Relaxed structures: I-4 BAsO4(100) on F-43m InSb(110)

1 cell of BAsO4(100) on 1 of InSb(110), with [010] along [1-10]; the film is strained by +3.8% and −4.1% in the plane and +0.8% along its normal. The learned potential PET-MAD placed the film on the substrate, for up to three pairs of terminations. DFT then relaxed up to 6 Å on each side of the interface, with the rest of the substrate held and the rest of the film rigid, and the same atoms of each slab alone.

The interface (9 As, 9 B, 10 In, 36 O and 10 Sb atoms), relaxed in r2SCAN+rVV10:
74
Lattice="4.6157 0 0 0 6.5275 0 0 0 57.6" pbc="T T F"
Sb 0 5.098 7.098
In 2.305 3.734 7.915
In 0.006 6.472 9.598
Sb 2.314 1.583 9.693
In 2.308 3.264 11.967
Sb 0 4.896 11.967
In 0 0 14.275
Sb 2.308 1.632 14.275
In 2.308 3.264 16.583
Sb 0 4.896 16.583
In 0 0 18.89
Sb 2.308 1.632 18.89
In 2.308 3.264 21.198
Sb 0 4.896 21.198
In 0 0 23.506
Sb 2.308 1.632 23.506
Sb 0.051 4.849 25.78
In 2.356 3.212 25.888
In 0.103 0.347 27.713
Sb 2.42 1.806 28.34
O 4.293 5.904 29.812
O 1.859 4.284 30.482
As 0.363 4.993 30.954
B 2.621 3.487 31.295
O 3.961 3.675 31.521
O 1.948 2.575 32.108
O 0.953 5.692 32.407
O 3.852 0.767 32.648
As 2.61 1.638 33.373
B 0.272 6.526 33.358
O 1.295 0.83 34.046
O 4.174 5.792 34.421
O 3.321 2.522 34.622
O 1.563 4.058 34.929
B 2.591 3.287 35.646
As 0.283 4.895 35.649
O 3.616 4.06 36.377
O 1.864 2.487 36.635
O 1.03 5.755 36.895
O 3.892 0.796 37.158
B 0.293 0.014 37.887
As 2.6 1.62 37.887
O 1.309 0.796 38.617
O 4.172 5.75 38.876
O 3.337 2.491 39.136
O 1.584 4.059 39.399
B 2.601 3.278 40.129
As 0.292 4.883 40.128
O 3.616 4.06 40.859
O 1.864 2.487 41.117
O 1.03 5.755 41.377
O 3.892 0.796 41.64
B 0.293 0.014 42.37
As 2.6 1.62 42.369
O 1.309 0.796 43.1
O 4.172 5.75 43.358
O 3.337 2.491 43.618
O 1.584 4.059 43.881
B 2.601 3.278 44.611
As 0.292 4.883 44.61
O 3.627 4.045 45.333
O 1.867 2.503 45.621
O 1.004 5.762 45.865
O 3.869 0.779 46.219
As 2.568 1.621 46.874
B 0.287 6.5 46.916
O 1.318 0.771 47.611
O 4.24 5.679 47.898
O 3.263 2.581 48.109
O 1.339 3.787 48.763
B 2.67 3.551 48.908
As 0.284 5.077 49.37
O 3.477 4.176 49.821
O 0.913 6.042 50.474

The strained slab of I-4 BAsO4(100) alone (9 As, 9 B and 36 O atoms), relaxed in r2SCAN+rVV10:
54
Lattice="4.6157 0 0 0 6.5275 0 0 0 34.56" pbc="T T F"
O 4.31 6.054 6.952
O 1.767 4.235 7.606
As 0.325 5.096 8.058
B 2.564 3.59 8.508
O 3.898 3.803 8.681
O 1.952 2.617 9.297
O 0.98 5.716 9.531
O 3.9 0.817 9.799
B 0.317 0.019 10.493
As 2.65 1.666 10.531
O 1.35 0.829 11.197
O 4.209 5.816 11.558
O 3.353 2.551 11.781
O 1.594 4.089 12.081
B 2.621 3.32 12.797
As 0.313 4.929 12.796
O 3.646 4.094 13.528
O 1.894 2.52 13.786
O 1.06 5.788 14.046
O 3.921 0.829 14.309
B 0.323 0.048 15.039
As 2.63 1.653 15.038
O 1.339 0.83 15.769
O 4.202 5.784 16.027
O 3.367 2.525 16.287
O 1.614 4.093 16.55
B 2.631 3.312 17.28
As 0.322 4.917 17.279
O 3.646 4.094 18.01
O 1.894 2.52 18.268
O 1.06 5.788 18.528
O 3.921 0.829 18.791
B 0.323 0.048 19.521
As 2.63 1.653 19.52
O 1.339 0.83 20.251
O 4.202 5.784 20.509
O 3.367 2.525 20.769
O 1.614 4.093 21.032
B 2.631 3.312 21.762
As 0.322 4.917 21.761
O 3.657 4.079 22.484
O 1.897 2.537 22.772
O 1.034 5.795 23.016
O 3.899 0.812 23.37
As 2.598 1.655 24.026
B 0.316 0.006 24.068
O 1.347 0.805 24.762
O 4.269 5.713 25.049
O 3.293 2.615 25.261
O 1.368 3.821 25.914
B 2.7 3.585 26.06
As 0.314 5.11 26.521
O 3.507 4.21 26.972
O 0.943 6.076 27.625
